Relaxed structures from a DFT study of interstitial H in amorphous In-W oxide (In:W = 14:1)

They can include metastable forms and reference structures, such as a clean host or a free molecule. Learned potentials proposed many of the starting structures, and made any amorphous part.

A periodic cell (HIn56O96W4, charge +1), relaxed in r2SCAN:
157
Lattice="12.7153 0 0 0 12.7153 0 0 0 12.7153" pbc="T T T"
O 12.563 0.144 0.149
In 2.974 1.493 0.08
O 11.287 4.236 0.102
O 5.254 0.95 0.152
In 7.64 4.481 0.172
In 0.632 4.659 0.304
O 2.764 12.134 0.278
In 6.282 7.974 0.423
In 4.757 11.503 0.419
O 4.566 9.328 0.487
O 1.132 2.576 0.594
O 9.716 6.537 0.691
O 2.47 5.514 0.925
In 11.55 11.266 0.898
In 8.55 10.632 1.007
O 8.095 8.622 1.161
In 3.217 7.807 1.319
O 1.21 8.35 1.435
O 5.023 6.768 1.527
O 6.046 3.921 1.667
O 8.664 4.181 1.922
O 7.512 0.982 1.957
In 5.491 1.915 1.989
In 4.229 4.9 1.983
O 10.494 9.036 1.987
O 11.195 2.13 2.084
O 9.918 11.858 2.057
In 10.737 4.228 2.225
W 9.423 7.532 2.2
O 3.315 1.554 2.35
O 0.148 4.431 2.509
O 5.049 11.79 2.474
In 1.303 2.535 2.669
O 12.545 11.055 2.84
In 9.625 1.092 2.881
O 7.831 6.825 2.918
O 10.629 6.325 3.047
In 0.522 9.107 3.237
O 2.837 3.99 3.286
O 3.002 6.924 3.295
O 8.087 10.531 3.294
In 7.288 4.812 3.363
In 6.893 12.203 3.433
In 1.431 5.585 3.619
O 5.505 8.996 3.619
H 2.722 8.396 3.817
In 10.257 10.534 3.787
O 5.287 5.217 3.949
O 2.496 9.365 3.877
In 4.207 10.6 4.044
O 5.437 2.32 4.098
O 9.823 3.449 4.119
O 9.409 8.38 4.166
In 4.818 7.198 4.348
In 3.727 0.933 4.379
O 8.276 0.716 4.543
O 0.861 1.683 4.489
O 0.441 7.173 4.53
In 7.405 8.815 4.491
In 0.275 12.385 4.491
O 10.805 12.507 4.565
O 2.536 11.964 4.708
O 11.738 9.36 4.773
O 5.412 12.305 4.929
In 11.044 7.236 4.995
In 3.902 4.114 5.134
In 7.068 2.211 5.44
O 7.641 4.276 5.426
O 1.826 4.83 5.662
O 6.497 7.372 5.757
O 3.2 2.288 5.938
W 9.941 3.839 5.876
O 9.793 5.718 5.894
O 11.666 3.476 6.005
O 3.731 7.11 6.126
O 7.44 10.207 6.096
O 4.371 10.154 6.22
In 9.73 0.219 6.341
In 1.049 2.891 6.431
In 1.669 7.02 6.368
O 0.357 11.53 6.42
O 9.047 2.341 6.504
In 2.494 11.1 6.738
In 12.052 9.6 6.841
O 5.04 4.339 6.87
In 6.786 5.628 6.911
O 10.067 10.71 6.856
In 5.9 11.718 6.879
O 6.168 1.3 7.015
O 11.643 7.401 7.045
O 1.453 9.056 6.957
In 4.835 8.489 7.357
O 11.234 0.919 7.584
O 8.914 8.357 7.593
O 8.115 12.286 7.57
O 4.001 12.484 7.593
In 4.294 1.955 7.725
W 8.508 10.091 7.671
O 1.292 1.449 7.974
O 9.967 4.255 7.984
In 10.043 6.452 8.042
O 2.143 6.279 8.264
O 5.56 6.785 8.298
O 0.291 3.905 8.357
In 3.937 5.314 8.378
O 6.59 10.275 8.422
In 0.036 12.442 8.378
In 11.245 2.677 8.719
O 8.058 5.929 8.743
In 7.342 1.225 8.821
O 1.871 11.391 8.828
O 12.149 9.896 8.86
O 6.738 3.303 8.956
O 3.652 8.964 8.992
O 3.39 3.322 9.051
In 1.529 9.219 9.123
In 0.529 5.737 9.427
O 9.336 1.973 9.504
O 8.929 10.299 9.503
O 5.155 1.188 9.621
In 8.544 3.945 9.664
In 3.633 12.361 9.692
In 1.452 2.634 9.802
O 11.15 5.781 9.901
In 6.567 6.705 10.137
O 0.557 7.684 10.129
O 11.688 12.094 10.185
O 4.88 5.263 10.334
In 10.922 9.987 10.544
In 6.934 10.713 10.541
O 7.739 12.71 10.508
O 12.174 2.295 10.575
In 5.266 3.065 10.615
In 9.891 0.223 10.716
O 2.245 0.875 10.782
O 4.828 11.157 10.888
O 1.448 4.597 10.978
O 6.258 8.642 10.996
In 4.066 9.137 11.024
O 2.067 9.939 11.141
O 10.172 7.867 11.153
O 9.171 5.003 11.363
O 7.141 2.9 11.659
In 3.301 5.356 11.676
W 10.613 6.224 11.652
In 1.147 11.776 11.658
O 3.011 7.445 11.862
O 6.866 6.223 12.124
In 0.885 8.318 12.077
O 9.851 11.015 12.091
O 3.919 3.357 12.241
O 12.368 10.018 12.152
O 12.29 6.525 12.372
In 7.435 0.91 12.463
O 9.587 1.256 12.476
In 11.617 2.018 12.644
O 6.93 11.334 12.687

A periodic cell (HIn56O96W4, charge +1), relaxed in HSE06:
157
Lattice="12.7153 0 0 0 12.7153 0 0 0 12.7153" pbc="T T T"
O 12.536 0.118 0.085
In 2.995 1.497 0.093
O 11.31 4.205 0.11
O 5.266 0.939 0.186
In 7.639 4.497 0.162
In 0.642 4.623 0.307
O 2.793 12.15 0.333
In 6.282 7.965 0.398
In 4.778 11.499 0.448
O 4.577 9.33 0.485
O 1.145 2.545 0.629
O 9.723 6.544 0.685
O 2.486 5.472 0.908
In 11.542 11.258 0.882
In 8.554 10.603 1.003
O 8.075 8.61 1.163
In 3.226 7.815 1.308
O 1.221 8.356 1.431
O 5.034 6.795 1.544
O 6.024 3.944 1.672
O 7.515 0.962 1.949
O 8.651 4.189 1.908
In 5.513 1.941 1.989
In 4.229 4.942 2.019
O 10.46 9.031 1.992
O 11.13 2.12 2.068
O 9.921 11.827 2.051
In 10.734 4.219 2.208
W 9.413 7.517 2.198
O 3.345 1.57 2.372
O 0.157 4.42 2.509
O 5.057 11.766 2.499
In 1.351 2.544 2.693
In 9.6 1.05 2.846
O 12.565 11.058 2.824
O 7.846 6.798 2.899
O 10.633 6.342 3.036
In 0.528 9.117 3.232
O 2.846 4.005 3.299
O 3.005 6.902 3.265
O 8.086 10.543 3.315
In 7.289 4.806 3.362
In 6.891 12.207 3.445
In 1.421 5.583 3.624
O 5.512 9.009 3.668
H 2.728 8.392 3.799
O 2.504 9.354 3.847
In 10.25 10.517 3.779
O 5.286 5.211 3.967
O 5.489 2.272 4.088
O 9.855 3.566 4.124
In 4.203 10.594 4.065
O 9.387 8.373 4.163
In 4.825 7.198 4.319
In 3.765 0.92 4.377
O 8.289 0.732 4.523
O 0.84 1.676 4.483
O 0.44 7.166 4.534
In 7.405 8.85 4.54
In 0.268 12.378 4.49
O 10.805 12.468 4.569
O 2.548 11.968 4.724
O 11.739 9.361 4.763
O 5.419 12.277 4.945
In 11.032 7.248 4.982
In 3.882 4.129 5.152
O 7.63 4.273 5.42
In 7.089 2.205 5.451
O 1.811 4.807 5.654
O 6.489 7.362 5.731
O 3.224 2.281 5.917
W 9.953 3.875 5.876
O 9.777 5.745 5.915
O 11.669 3.529 6.011
O 3.688 7.114 6.062
O 7.443 10.228 6.141
O 4.347 10.145 6.246
In 9.773 0.242 6.341
In 1.037 2.883 6.429
In 1.641 7.014 6.365
O 0.354 11.528 6.424
O 9.075 2.365 6.47
In 2.479 11.105 6.746
O 5.034 4.364 6.865
In 6.765 5.648 6.885
In 12.046 9.6 6.852
O 10.085 10.719 6.897
In 5.88 11.703 6.892
O 6.171 1.29 7.017
O 11.606 7.425 7.02
O 1.445 9.046 6.97
In 4.71 8.443 7.344
O 11.298 0.994 7.52
O 8.899 8.414 7.65
O 8.191 12.33 7.579
O 3.99 12.471 7.604
In 4.281 1.922 7.717
W 8.52 10.147 7.71
O 1.332 1.456 7.966
O 9.974 4.277 7.992
In 10.021 6.483 8.032
O 2.136 6.229 8.226
O 5.52 6.788 8.281
O 0.296 3.888 8.377
In 3.928 5.276 8.389
In 0.048 12.488 8.36
O 6.619 10.396 8.455
In 11.243 2.693 8.729
O 8.025 5.938 8.714
In 7.343 1.223 8.818
O 1.85 11.393 8.824
O 12.141 9.786 8.885
O 3.389 3.295 9.03
O 6.751 3.283 8.989
O 3.626 8.965 9.009
In 1.51 9.227 9.137
In 0.544 5.715 9.437
O 9.335 1.994 9.49
O 8.917 10.327 9.537
O 5.144 1.181 9.61
In 8.552 3.968 9.636
In 3.63 12.354 9.695
In 1.461 2.614 9.805
O 11.156 5.83 9.886
In 6.535 6.708 10.112
O 11.572 12.082 10.053
O 0.661 7.637 10.157
O 4.867 5.251 10.324
O 7.718 0.02 10.519
In 10.922 10.025 10.537
O 12.186 2.274 10.567
In 5.279 3.047 10.609
In 6.914 10.736 10.56
In 9.857 0.234 10.689
O 2.251 0.845 10.8
O 4.808 11.158 10.906
O 1.456 4.577 10.983
O 6.239 8.639 10.978
In 4.062 9.135 11.032
O 10.171 7.869 11.164
O 2.076 9.936 11.156
O 9.186 5.009 11.343
W 10.615 6.242 11.638
O 7.116 2.899 11.704
In 3.303 5.337 11.676
In 1.217 11.757 11.734
O 3.042 7.432 11.884
O 6.855 6.219 12.092
In 0.884 8.313 12.084
O 12.384 10.027 12.139
O 9.863 11.001 12.109
O 3.908 3.323 12.185
O 12.279 6.507 12.362
In 7.437 0.916 12.471
O 9.589 1.241 12.451
In 11.607 2.002 12.639
O 6.942 11.325 12.689

A periodic cell (In56O96W4), relaxed in r2SCAN:
156
Lattice="12.7153 0 0 0 12.7153 0 0 0 12.7153" pbc="T T T"
O 12.543 0.107 0.112
In 2.96 1.508 0.069
O 11.259 4.223 0.095
O 5.275 0.998 0.151
In 7.587 4.518 0.188
In 0.607 4.633 0.292
O 2.778 12.154 0.27
In 6.263 8.026 0.441
In 4.788 11.568 0.42
O 4.61 9.433 0.484
O 1.092 2.537 0.597
O 9.708 6.548 0.695
O 2.437 5.385 0.911
In 11.591 11.211 0.913
In 8.574 10.647 1.022
O 8.098 8.636 1.156
O 1.115 8.202 1.476
O 5.016 6.943 1.646
In 3.229 8.104 1.559
O 5.954 4.032 1.681
O 8.616 4.23 1.938
O 7.526 1.04 1.964
In 5.476 1.998 1.977
O 10.479 9.068 1.964
O 11.166 2.139 2.076
In 4.157 5.086 2.104
O 9.968 11.868 2.051
In 10.704 4.237 2.212
W 9.435 7.558 2.198
O 3.312 1.542 2.341
O 0.113 4.401 2.514
O 5.082 11.887 2.466
In 1.319 2.532 2.672
In 9.624 1.086 2.877
O 12.589 11.038 2.856
O 10.651 6.357 3.041
O 7.865 6.876 2.972
O 3.033 6.68 3.25
O 2.826 3.937 3.339
In 0.736 9.131 3.31
O 2.779 9.382 3.281
O 8.123 10.57 3.293
In 7.241 4.872 3.378
In 6.91 12.234 3.432
In 1.377 5.547 3.636
O 5.586 9.069 3.637
In 10.32 10.534 3.781
In 4.213 10.64 3.996
O 5.462 2.35 4.089
O 9.818 3.486 4.115
O 5.303 5.318 4.052
O 9.459 8.435 4.184
In 4.713 7.339 4.323
In 3.741 0.954 4.368
O 0.847 1.69 4.497
In 7.443 8.834 4.515
In 0.291 12.388 4.498
O 8.292 0.737 4.554
O 0.491 7.192 4.553
O 10.824 12.511 4.569
O 2.528 11.972 4.728
O 11.828 9.381 4.781
O 5.413 12.328 4.928
In 11.089 7.273 4.981
In 3.887 4.17 5.16
In 7.081 2.243 5.438
O 7.647 4.315 5.442
O 1.8 4.829 5.693
O 6.451 7.464 5.806
O 3.217 2.301 5.928
W 9.943 3.881 5.868
O 9.806 5.761 5.88
O 11.669 3.528 5.992
O 3.715 7.128 6.132
O 7.477 10.262 6.098
O 4.36 10.159 6.2
In 9.757 0.253 6.338
In 1.045 2.894 6.427
In 1.663 7.019 6.382
O 0.362 11.553 6.446
O 9.058 2.373 6.497
In 2.506 11.119 6.755
O 5.035 4.351 6.894
In 6.748 5.679 6.886
In 12.07 9.618 6.861
O 10.107 10.742 6.882
In 5.899 11.723 6.865
O 6.182 1.305 7.007
O 11.662 7.408 7.043
O 1.477 9.076 6.95
In 4.841 8.498 7.35
O 11.276 0.986 7.55
O 8.929 8.398 7.591
O 8.167 12.32 7.586
O 4.006 12.488 7.594
In 4.3 1.963 7.712
W 8.533 10.138 7.679
O 1.341 1.469 7.973
O 9.96 4.288 7.978
In 10.034 6.486 8.028
O 2.138 6.283 8.271
O 5.54 6.793 8.319
O 0.284 3.908 8.365
In 3.932 5.32 8.411
O 6.605 10.325 8.418
In 0.063 12.503 8.375
In 11.235 2.711 8.733
O 8.044 5.961 8.738
In 7.349 1.239 8.817
O 1.865 11.395 8.843
O 12.159 9.791 8.892
O 3.395 3.325 9.038
O 6.734 3.308 8.967
O 3.674 8.978 9.008
In 1.548 9.21 9.139
In 0.523 5.737 9.436
O 9.338 2.002 9.508
O 8.932 10.32 9.515
O 5.162 1.191 9.605
In 8.534 3.978 9.655
In 3.64 12.37 9.692
In 1.467 2.654 9.813
O 11.134 5.807 9.891
O 11.657 12.074 10.117
In 6.555 6.722 10.151
O 0.646 7.654 10.18
O 4.867 5.28 10.36
O 7.741 0.02 10.507
In 6.939 10.736 10.547
O 12.183 2.283 10.573
In 5.259 3.065 10.608
In 10.938 9.977 10.557
In 9.889 0.213 10.709
O 2.232 0.866 10.767
O 4.841 11.18 10.888
O 1.453 4.603 10.971
O 6.272 8.669 10.996
In 4.076 9.147 11.057
O 10.152 7.885 11.154
O 2.087 9.937 11.153
O 9.134 5.037 11.363
W 10.593 6.241 11.646
O 7.13 2.929 11.679
In 3.304 5.386 11.731
In 1.171 11.765 11.657
O 3.071 7.484 12.005
O 3.867 3.317 12.149
In 0.943 8.28 12.13
O 12.403 9.992 12.149
O 9.876 11.01 12.096
O 6.809 6.256 12.151
O 12.266 6.507 12.35
In 7.449 0.938 12.474
O 9.592 1.256 12.46
In 11.617 1.997 12.65
O 6.967 11.377 12.692

A periodic cell (HIn56O96W4, charge -1), relaxed in r2SCAN:
157
Lattice="12.7153 0 0 0 12.7153 0 0 0 12.7153" pbc="T T T"
O 11.251 4.206 0.045
O 5.252 1.068 0.097
In 2.999 1.615 0.063
In 0.598 4.561 0.146
O 12.532 0.118 0.303
In 7.56 4.544 0.294
O 2.762 12.253 0.258
In 6.367 7.968 0.374
O 4.722 9.489 0.533
In 4.764 11.665 0.461
O 1.093 2.539 0.583
O 9.788 6.541 0.703
In 8.483 10.748 0.809
O 4.806 6.699 0.897
O 2.348 5.393 0.954
O 8.223 8.699 0.961
In 11.495 11.217 0.955
O 5.904 3.95 1.505
In 3.335 8.188 1.521
O 1.113 7.935 1.647
O 7.527 1.004 1.839
In 5.563 1.966 1.974
O 11.078 2.169 2.003
O 10.489 9.121 1.989
O 8.553 4.292 2.118
In 4.232 5.039 2.059
H 7.115 10.7 2.1
O 9.812 11.797 2.097
In 10.689 4.275 2.17
W 9.444 7.621 2.165
O 3.326 1.743 2.312
O 0.09 4.472 2.437
O 4.939 12.059 2.549
O 7.717 6.983 2.605
In 1.342 2.699 2.682
In 9.549 1.109 2.769
In 1.42 5.995 2.899
O 12.529 11.05 2.904
O 10.682 6.318 2.96
O 2.756 9.587 3.06
O 3.331 6.84 3.173
O 2.705 4.202 3.341
In 0.748 9.19 3.318
In 7.008 12.022 3.377
In 7.43 5.185 3.713
O 5.615 8.939 3.792
O 5.322 5.147 3.932
In 10.364 10.553 3.852
O 5.429 2.282 4.086
O 9.462 8.112 4.1
In 4.256 10.564 4.054
In 3.802 0.843 4.231
O 10.011 3.418 4.169
O 8.333 10.603 4.279
O 8.288 0.705 4.416
O 0.861 1.758 4.457
O 0.646 7.137 4.483
In 4.877 7.144 4.535
In 0.303 12.47 4.492
In 7.533 8.693 4.616
O 10.869 12.546 4.598
O 11.795 9.248 4.735
O 2.524 11.963 4.72
In 11.212 7.089 4.898
O 5.541 12.197 4.935
In 3.846 4.07 5.087
In 7.098 2.126 5.325
O 6.933 6.73 5.332
O 7.782 4.113 5.546
O 3.226 2.183 5.872
W 9.982 3.665 5.937
O 10.001 5.567 5.857
O 2.041 4.79 6.035
O 11.65 3.08 6.24
In 9.691 0.031 6.307
In 1.726 6.969 6.345
O 3.835 7.212 6.284
O 4.286 10.199 6.256
In 1.121 2.92 6.443
O 0.301 11.53 6.404
O 9.063 2.142 6.518
O 7.08 9.366 6.538
In 2.453 11.166 6.745
O 5.01 4.303 6.846
In 12.036 9.518 6.815
O 9.954 10.499 6.767
O 1.453 9.063 6.933
In 5.843 11.754 6.925
O 6.255 1.307 6.996
O 11.754 7.322 6.976
In 6.862 5.388 7.071
O 7.998 11.988 7.336
In 4.944 8.688 7.537
In 4.399 2.088 7.643
O 3.975 12.606 7.592
W 8.442 9.943 7.729
O 9.105 8.268 7.817
O 10.841 0.512 8.028
O 0.861 1.515 8.014
O 9.951 4.188 7.968
In 10.124 6.366 7.991
O 5.674 6.831 8.183
In 3.87 5.42 8.272
O 0.271 4.018 8.418
O 2.14 6.508 8.355
In 12.675 12.295 8.432
O 6.414 10.344 8.521
In 11.327 2.574 8.639
In 7.394 1.368 8.755
O 6.768 3.476 8.84
O 8.124 5.917 8.808
O 12.102 10.001 8.813
O 1.895 11.409 8.804
O 3.347 3.38 8.932
O 3.644 8.957 9.107
In 1.537 9.228 9.133
O 9.336 2.066 9.515
In 0.52 5.844 9.453
O 8.838 10.265 9.513
O 5.206 1.325 9.574
In 3.622 12.502 9.68
In 1.443 2.745 9.802
In 8.573 3.99 9.765
O 11.116 5.782 9.893
In 6.566 6.771 10.093
O 0.424 7.81 10.163
O 7.795 0.056 10.323
O 4.815 5.416 10.267
O 11.896 12.044 10.402
In 9.972 0.209 10.542
In 5.238 3.22 10.539
In 6.84 10.818 10.506
O 12.169 2.304 10.583
In 10.995 9.886 10.607
O 2.232 0.976 10.748
O 1.538 4.725 10.943
O 4.734 11.267 10.9
O 6.191 8.688 10.984
In 4.004 9.261 11.128
O 10.167 7.873 11.156
O 1.965 10.022 11.18
O 9.189 4.993 11.464
O 7.159 3.04 11.569
W 10.601 6.218 11.663
In 1.102 11.884 11.687
In 3.403 5.572 11.826
O 7.015 6.274 12.04
O 2.892 7.631 12.008
O 9.873 11.048 12.001
O 3.847 3.45 12.076
In 0.868 8.273 12.188
In 7.441 1.015 12.316
O 9.59 1.192 12.346
O 12.305 6.481 12.336
O 12.297 9.877 12.323
O 6.897 11.548 12.487
In 11.584 1.973 12.628

A periodic cell (HIn56O96W4, charge -1), relaxed in HSE06:
157
Lattice="12.7153 0 0 0 12.7153 0 0 0 12.7153" pbc="T T T"
O 11.288 4.178 0.026
O 5.216 1.037 0.115
In 3.002 1.605 0.109
In 0.622 4.529 0.124
O 12.494 0.067 0.21
In 7.642 4.544 0.191
In 6.319 7.899 0.314
O 2.771 12.249 0.361
O 4.702 9.453 0.538
In 4.765 11.635 0.518
O 1.109 2.513 0.635
O 9.763 6.512 0.668
O 4.776 6.613 0.81
In 8.47 10.664 0.924
In 11.478 11.187 0.936
O 2.339 5.36 0.958
O 8.075 8.629 1.089
In 3.296 8.192 1.476
O 1.084 7.935 1.632
O 6.014 4.029 1.668
O 7.44 0.986 1.783
In 5.539 2.001 1.94
O 8.645 4.012 1.924
O 11.14 2.17 2.038
O 10.33 9.088 2.011
In 10.743 4.281 2.134
In 4.215 5.044 2.096
H 7.069 10.765 2.147
O 9.836 11.839 2.082
W 9.35 7.536 2.204
O 3.357 1.805 2.344
In 9.434 1.2 2.436
O 0.119 4.477 2.418
O 7.715 6.669 2.524
O 4.926 12.085 2.588
In 1.366 2.731 2.73
In 1.407 6.016 2.875
O 10.687 6.326 2.929
O 12.542 11.014 2.883
O 3.34 6.851 3.075
O 2.733 9.559 3.076
In 0.73 9.157 3.323
O 2.704 4.248 3.385
In 7.289 4.795 3.386
In 7.038 12.081 3.424
O 5.633 9.011 3.728
In 10.416 10.638 3.826
O 5.575 2.209 4.026
O 5.289 5.19 4
In 4.24 10.579 4.025
O 10.02 3.683 4.147
O 9.3 7.974 4.086
In 3.897 0.864 4.241
O 8.407 10.618 4.178
O 8.379 0.801 4.295
In 4.868 7.225 4.43
O 0.881 1.739 4.473
O 0.59 7.12 4.454
In 0.371 12.443 4.503
In 7.496 8.835 4.699
O 11.734 9.23 4.732
O 2.588 11.992 4.734
O 10.996 12.475 4.68
In 11.143 7.116 4.884
O 5.577 12.126 4.965
In 3.774 4.191 5.182
In 7.17 2.131 5.353
O 7.698 4.204 5.407
O 6.684 7.1 5.534
O 3.329 2.211 5.834
W 10.005 3.811 5.902
O 9.9 5.702 5.949
O 1.903 4.708 6.04
O 11.686 3.355 6.146
O 3.624 7.056 6.051
O 4.275 10.096 6.249
In 9.815 0.175 6.295
O 9.11 2.273 6.43
In 1.097 2.826 6.434
In 1.546 6.848 6.368
O 0.4 11.49 6.419
O 7.284 9.867 6.48
In 12.093 9.531 6.809
In 2.505 11.18 6.766
O 5.013 4.329 6.883
In 6.768 5.554 6.895
O 10.072 10.615 6.878
In 5.917 11.634 6.929
O 6.267 1.275 6.968
O 11.758 7.335 6.95
O 1.488 8.988 6.973
In 4.4 8.415 7.423
O 8.208 12.248 7.479
In 4.413 1.985 7.634
O 4.046 12.494 7.596
O 11.178 0.841 7.722
W 8.566 10.097 7.813
O 9.053 8.371 7.86
O 1.229 1.446 7.989
O 9.952 4.227 7.999
In 10.079 6.441 8.019
O 5.482 6.829 8.185
O 2.164 6.392 8.331
In 3.862 5.27 8.384
In 0.009 12.384 8.411
O 0.275 3.939 8.488
O 6.659 10.519 8.599
In 7.425 1.235 8.747
O 7.995 5.911 8.68
In 11.275 2.669 8.757
O 12.131 9.95 8.826
O 1.886 11.427 8.829
O 6.755 3.289 8.933
O 3.419 3.273 8.99
O 3.555 9.022 9.136
In 1.461 9.277 9.171
In 0.548 5.792 9.494
O 5.183 1.225 9.58
O 9.366 2.004 9.552
O 8.987 10.385 9.607
In 8.534 3.971 9.653
In 3.633 12.457 9.683
In 1.483 2.672 9.795
O 11.131 5.867 9.852
In 6.503 6.759 10.026
O 0.519 7.747 10.174
O 4.83 5.351 10.31
O 11.715 12.068 10.271
O 7.769 0.073 10.451
O 12.229 2.269 10.617
In 5.239 3.114 10.565
In 10.954 9.966 10.588
In 6.831 10.812 10.594
In 9.896 0.201 10.737
O 2.255 0.921 10.807
O 4.714 11.236 10.943
O 1.6 4.679 10.954
O 6.137 8.65 10.963
In 3.975 9.252 11.143
O 10.148 7.879 11.154
O 1.948 10.033 11.224
O 9.224 4.965 11.334
W 10.581 6.244 11.646
O 7.106 2.992 11.651
In 1.184 11.883 11.749
In 3.45 5.557 11.877
O 7.046 6.257 11.96
O 2.869 7.629 12.025
O 9.846 11.034 12.111
O 3.915 3.425 12.163
In 0.833 8.257 12.18
In 7.373 0.99 12.342
O 12.281 6.459 12.296
O 12.259 9.854 12.287
O 9.571 1.226 12.522
O 6.887 11.47 12.559
In 11.634 1.977 12.659

A periodic cell (HIn56O96W4, charge +1), relaxed in r2SCAN:
157
Lattice="12.7153 0 0 0 12.7153 0 0 0 12.7153" pbc="T T T"
O 12.516 0.08 0.03
O 5.272 0.996 0.132
In 2.96 1.502 0.059
O 11.256 4.204 0.062
In 7.589 4.501 0.159
In 0.598 4.617 0.278
O 2.786 12.145 0.273
In 6.268 8.016 0.432
In 4.799 11.566 0.41
O 4.626 9.435 0.486
O 1.079 2.515 0.575
O 9.698 6.537 0.668
O 2.421 5.384 0.904
In 11.59 11.193 0.882
In 8.575 10.646 0.998
O 8.105 8.632 1.137
O 1.133 8.226 1.47
In 3.241 8.114 1.556
O 5.954 4.028 1.666
O 5.048 6.958 1.695
O 7.524 1.041 1.948
O 8.617 4.225 1.908
O 10.496 9.051 1.942
In 5.473 1.994 1.959
O 9.976 11.865 2.02
O 11.162 2.125 2.054
In 4.159 5.082 2.071
In 10.702 4.223 2.184
W 9.438 7.554 2.169
O 3.304 1.539 2.322
O 0.109 4.393 2.492
O 5.07 11.916 2.458
In 1.303 2.524 2.652
O 12.575 11.031 2.85
In 9.622 1.076 2.867
O 10.635 6.34 3.012
O 7.864 6.886 2.972
O 3.053 6.667 3.23
O 2.821 3.928 3.304
In 0.737 9.134 3.31
O 2.789 9.355 3.325
O 8.131 10.575 3.265
In 7.251 4.871 3.35
In 6.915 12.233 3.408
In 1.389 5.549 3.592
O 5.603 9.102 3.606
In 10.329 10.534 3.752
O 5.312 5.318 4.04
In 4.218 10.654 3.981
O 5.435 2.373 4.083
O 9.802 3.498 4.092
In 4.764 7.336 4.234
O 9.466 8.441 4.157
In 3.733 0.939 4.336
O 8.279 0.742 4.546
O 0.833 1.695 4.486
O 0.468 7.19 4.481
In 7.452 8.831 4.471
In 0.277 12.392 4.494
O 10.809 12.508 4.56
O 2.519 11.969 4.722
O 11.815 9.384 4.799
In 11.079 7.27 4.942
O 5.422 12.335 4.913
In 3.915 4.097 5.094
In 7.068 2.251 5.425
O 7.638 4.326 5.427
O 1.802 4.848 5.661
W 9.93 3.899 5.84
O 6.391 7.501 5.804
O 3.206 2.282 5.908
O 9.787 5.784 5.87
H 3.208 8.455 5.851
O 11.662 3.574 5.959
O 3.52 7.544 5.995
O 7.508 10.238 6.069
O 4.35 10.155 6.182
In 9.739 0.274 6.33
In 1.032 2.902 6.401
In 1.412 6.928 6.425
O 0.36 11.562 6.446
O 9.051 2.387 6.476
O 4.984 4.478 6.83
In 2.501 11.124 6.756
In 5.932 11.758 6.841
In 6.751 5.701 6.869
O 1.464 9.062 6.929
In 12.082 9.635 6.862
O 10.127 10.789 6.914
O 6.143 1.339 6.996
O 11.802 7.293 6.986
O 11.305 1.038 7.476
O 9.034 8.389 7.519
In 5.072 8.657 7.462
W 8.562 10.112 7.637
O 8.102 12.302 7.552
O 4.017 12.445 7.604
In 4.223 1.904 7.716
O 1.406 1.47 7.944
O 9.956 4.294 7.96
In 10.086 6.471 8.009
O 2.15 6.255 8.226
O 0.29 3.892 8.344
O 5.515 6.811 8.3
In 0.073 12.56 8.347
In 3.937 5.302 8.436
O 6.561 10.215 8.353
In 11.216 2.722 8.714
O 8.046 5.985 8.703
In 7.309 1.252 8.81
O 1.828 11.383 8.84
O 6.702 3.333 8.942
O 12.122 9.585 8.895
O 3.403 3.312 9.041
O 3.699 9.012 8.996
In 1.563 9.184 9.124
In 0.544 5.707 9.437
O 9.311 1.997 9.462
O 8.872 10.28 9.479
O 5.146 1.175 9.598
In 8.515 3.982 9.617
In 3.635 12.332 9.699
In 1.466 2.635 9.804
O 11.155 5.822 9.865
O 11.566 12.012 9.974
In 6.558 6.705 10.14
O 0.781 7.59 10.199
O 4.868 5.279 10.36
O 7.726 0.002 10.472
O 12.174 2.228 10.527
In 10.925 9.959 10.534
In 6.937 10.715 10.527
In 5.247 3.053 10.6
In 9.876 0.209 10.669
O 2.236 0.848 10.757
O 4.854 11.162 10.881
O 1.458 4.566 10.964
O 6.277 8.655 10.98
O 10.138 7.877 11.133
In 4.084 9.129 11.056
O 2.102 9.918 11.142
O 9.132 5.035 11.322
O 7.128 2.915 11.647
W 10.588 6.238 11.626
In 3.298 5.381 11.727
In 1.201 11.736 11.66
O 3.113 7.475 12.034
O 6.797 6.242 12.145
In 0.954 8.271 12.13
O 12.408 9.982 12.115
O 9.867 10.994 12.06
O 3.869 3.319 12.154
O 12.259 6.502 12.335
O 9.585 1.246 12.42
In 7.445 0.926 12.45
In 11.608 1.983 12.624
O 6.969 11.378 12.675
